Relaxed point defects in MnWIr2 (P4/mmm)

Each is one defect in a periodic cell, named by the atoms that it adds and removes. Nearby atoms may have rearranged, and its site needn't be the most stable one. Unless it was free, the lattice is the bulk crystal's, which may come from another functional.

One W vacancy (Ir40Mn20W19, net moment 1.5 μB), relaxed in r2SCAN:
79
Lattice="8.3217 2.7739 0 2.7739 -8.3217 0 2.7739 2.7739 -14.9202" pbc="T T T"
Ir 4.16 -1.388 -14.918
Ir 6.931 -1.38 -14.903
Ir 9.705 -1.388 -14.903
Ir 6.94 1.39 -14.905
Ir 9.71 1.383 -14.905
Ir 6.936 4.16 -14.916
Mn 5.548 -5.548 -13.131
Mn 5.544 -2.769 -13.14
Mn 8.297 -2.801 -13.112
Mn 11.091 -2.779 -13.14
Mn 5.521 0.025 -13.111
Mn 8.322 0 -13.129
Mn 11.123 -0.025 -13.111
Mn 5.554 2.777 -13.14
Mn 8.347 2.8 -13.111
Mn 11.1 2.768 -13.141
Ir 6.937 -1.39 -11.263
Ir 9.711 -1.385 -11.262
Ir 6.931 1.385 -11.262
Ir 9.707 1.39 -11.262
Ir 4.191 -4.184 -11.246
Ir 6.912 -4.19 -11.246
Ir 9.709 -4.161 -11.248
Ir 4.161 -1.387 -11.247
Ir 4.131 1.41 -11.246
Ir 9.731 4.191 -11.246
W 5.57 -2.826 -9.422
W 8.329 -2.771 -9.401
W 11.148 -2.752 -9.422
W 5.552 -0.007 -9.4
W 8.322 0 -9.406
W 11.093 0.007 -9.401
W 2.752 0.053 -9.422
W 5.496 2.752 -9.422
W 8.315 2.771 -9.4
Ir 4.161 -4.162 -7.46
Ir 6.934 -4.161 -7.46
Ir 9.708 -4.161 -7.468
Ir 4.161 -1.387 -7.468
Ir 6.933 -1.38 -7.47
Ir 9.702 -1.388 -7.47
Ir 1.388 1.387 -7.459
Ir 4.16 1.388 -7.46
Ir 6.941 1.389 -7.469
Ir 9.71 1.381 -7.47
W 5.548 -5.548 -5.546
W 8.338 -5.546 -5.502
W 2.792 -2.798 -5.538
W 5.547 -2.757 -5.504
W 8.299 -2.792 -5.538
W 11.079 -2.775 -5.502
W 2.775 -0.017 -5.502
W 5.528 0.024 -5.538
W 8.321 0 -5.514
W 8.345 2.793 -5.537
Ir 4.163 -6.934 -3.655
Ir 4.161 -4.161 -3.657
Ir 6.933 -4.16 -3.657
Ir 9.708 -4.16 -3.656
Ir 1.39 -1.389 -3.659
Ir 4.162 -1.387 -3.659
Ir 6.933 -1.386 -3.661
Ir 9.708 -1.389 -3.659
Ir 4.161 1.388 -3.654
Ir 6.936 1.388 -3.659
Mn 2.777 -5.543 -1.776
Mn 5.545 -5.542 -1.77
Mn 8.315 -5.547 -1.777
Mn 2.778 -2.774 -1.778
Mn 5.548 -2.776 -1.773
Mn 8.314 -2.775 -1.778
Mn 2.776 0.002 -1.776
Mn 5.55 -0.003 -1.778
Mn 8.32 -0.003 -1.777
Mn 8.324 2.773 -1.787
Ir 4.157 -6.936 0
Ir 9.708 -4.163 -0.003
Ir 1.388 -1.386 -0.002
Ir 6.938 1.387 -0.002

One Mn vacancy (Ir40Mn19W20, net moment 4.1 μB), relaxed in r2SCAN:
79
Lattice="8.3217 2.7739 0 2.7739 -8.3217 0 2.7739 2.7739 -14.9202" pbc="T T T"
Ir 6.913 -4.184 -14.908
Ir 9.709 -4.161 -14.9
Ir 4.16 -1.387 -14.9
Ir 6.927 -1.387 -14.908
Ir 9.708 -1.394 -14.908
Ir 12.505 -1.408 -14.907
Ir 4.138 1.409 -14.908
Ir 6.935 1.395 -14.907
Ir 9.716 1.387 -14.908
Ir 9.731 4.183 -14.908
Mn 5.548 -2.822 -13.139
Mn 8.313 -2.783 -13.145
Mn 11.145 -2.774 -13.139
Mn 5.54 0.009 -13.145
Mn 8.322 0 -13.146
Mn 11.105 -0.01 -13.145
Mn 5.5 2.774 -13.138
Mn 8.332 2.783 -13.145
Mn 11.096 2.822 -13.138
Ir 6.93 -4.161 -11.27
Ir 9.708 -4.161 -11.289
Ir 4.161 -1.387 -11.289
Ir 6.931 -1.383 -11.287
Ir 9.705 -1.391 -11.287
Ir 12.482 -1.39 -11.27
Ir 4.16 1.391 -11.27
Ir 6.938 1.391 -11.287
Ir 9.713 1.383 -11.286
Ir 9.712 4.161 -11.269
W 5.548 -5.547 -9.434
W 5.546 -2.763 -9.412
W 8.304 -2.786 -9.433
W 11.085 -2.776 -9.412
W 2.776 -0.011 -9.412
W 5.536 0.017 -9.433
W 8.322 0 -9.423
W 11.108 -0.017 -9.432
W 5.558 2.776 -9.412
W 8.339 2.785 -9.432
Ir 4.161 -4.161 -7.462
Ir 6.934 -4.16 -7.461
Ir 9.708 -4.161 -7.468
Ir 4.161 -1.387 -7.467
Ir 6.934 -1.387 -7.467
Ir 9.708 -1.387 -7.468
Ir 1.387 1.387 -7.462
Ir 4.161 1.387 -7.463
Ir 6.935 1.387 -7.467
Ir 9.709 1.386 -7.467
W 5.546 -5.545 -5.503
W 8.319 -5.549 -5.507
W 2.776 -2.773 -5.511
W 5.548 -2.774 -5.506
W 8.319 -2.775 -5.511
W 11.095 -2.771 -5.507
W 2.775 0.001 -5.508
W 5.548 -0.002 -5.511
W 8.322 -0.002 -5.508
W 8.322 2.774 -5.518
Ir 9.709 -4.162 -3.65
Ir 4.16 -6.935 -3.648
Ir 4.159 -4.16 -3.639
Ir 6.934 -4.161 -3.639
Ir 1.386 -1.386 -3.65
Ir 4.162 -1.386 -3.642
Ir 6.937 -1.388 -3.641
Ir 9.709 -1.386 -3.645
Ir 4.162 1.387 -3.643
Ir 6.936 1.386 -3.65
Mn 5.529 -5.566 -1.751
Mn 8.321 -5.55 -1.768
Mn 2.769 -5.546 -1.769
Mn 2.756 -2.756 -1.751
Mn 5.547 -2.772 -1.761
Mn 8.339 -2.791 -1.751
Mn 2.775 0.002 -1.769
Mn 5.564 0.017 -1.751
Mn 8.324 -0.001 -1.77
Mn 8.321 2.774 -1.776

One Ir vacancy (Ir39Mn20W20), relaxed in r2SCAN:
79
Lattice="8.3217 2.7739 0 2.7739 -8.3217 0 2.7739 2.7739 -14.9202" pbc="T T T"
Mn 5.57 -5.523 -13.186
Mn 5.572 -2.795 -13.185
Mn 8.3 -2.797 -13.186
Mn 5.524 2.795 -13.186
Mn 11.096 -2.774 -13.134
Mn 5.549 -0.001 -13.133
Mn 8.324 0.007 -13.14
Mn 11.088 0.002 -13.14
Mn 8.33 2.771 -13.14
Mn 11.094 2.766 -13.14
Ir 6.935 -4.16 -11.307
Ir 9.704 -4.162 -11.29
Ir 4.158 -1.38 -11.27
Ir 6.936 -1.391 -11.289
Ir 9.715 -1.384 -11.27
Ir 12.487 -1.385 -11.29
Ir 4.159 1.392 -11.289
Ir 6.938 1.381 -11.27
Ir 9.709 1.388 -11.268
Ir 9.702 4.158 -11.269
W 5.549 -5.545 -9.419
W 5.55 -2.775 -9.415
W 8.321 -2.776 -9.415
W 11.095 -2.774 -9.418
W 2.78 0.001 -9.416
W 5.548 0 -9.415
W 8.317 -0.001 -9.414
W 11.097 -0.006 -9.413
W 5.546 2.775 -9.415
W 8.321 2.779 -9.417
Ir 4.161 -4.162 -7.46
Ir 6.934 -4.161 -7.46
Ir 9.709 -4.161 -7.46
Ir 4.161 -1.387 -7.46
Ir 6.934 -1.388 -7.463
Ir 9.709 -1.388 -7.46
Ir 1.387 1.388 -7.46
Ir 4.161 1.388 -7.46
Ir 6.935 1.388 -7.46
Ir 9.709 1.388 -7.457
W 5.546 -5.55 -5.501
W 8.322 -5.548 -5.502
W 2.774 -2.774 -5.506
W 5.542 -2.775 -5.504
W 8.323 -2.779 -5.504
W 11.098 -2.775 -5.505
W 2.772 0.001 -5.505
W 5.547 0.006 -5.507
W 8.326 0.001 -5.506
W 8.323 2.776 -5.505
Ir 6.941 -4.158 -3.651
Ir 6.935 -1.388 -3.652
Ir 4.161 -6.935 -3.613
Ir 4.163 -4.166 -3.631
Ir 9.714 -4.16 -3.63
Ir 1.386 -1.382 -3.631
Ir 4.164 -1.394 -3.65
Ir 9.705 -1.381 -3.65
Ir 4.156 1.385 -3.631
Ir 6.929 1.384 -3.65
Mn 8.321 -5.548 -1.787
Mn 2.773 -2.773 -1.787
Mn 5.549 -2.766 -1.781
Mn 8.313 -2.771 -1.78
Mn 5.555 -0.002 -1.78
Mn 8.319 -0.007 -1.78
Mn 2.798 -5.569 -1.735
Mn 5.526 -5.573 -1.734
Mn 2.75 0.021 -1.735
Mn 8.343 2.797 -1.734
Ir 1.406 -4.188 0
Ir 6.907 -4.18 0
Ir 9.687 -4.157 0
Ir 4.165 -4.138 0
Ir 1.383 -1.409 0
Ir 4.141 -1.359 0
Ir 6.935 -1.387 0
Ir 4.182 1.383 0
Ir 6.963 1.406 0
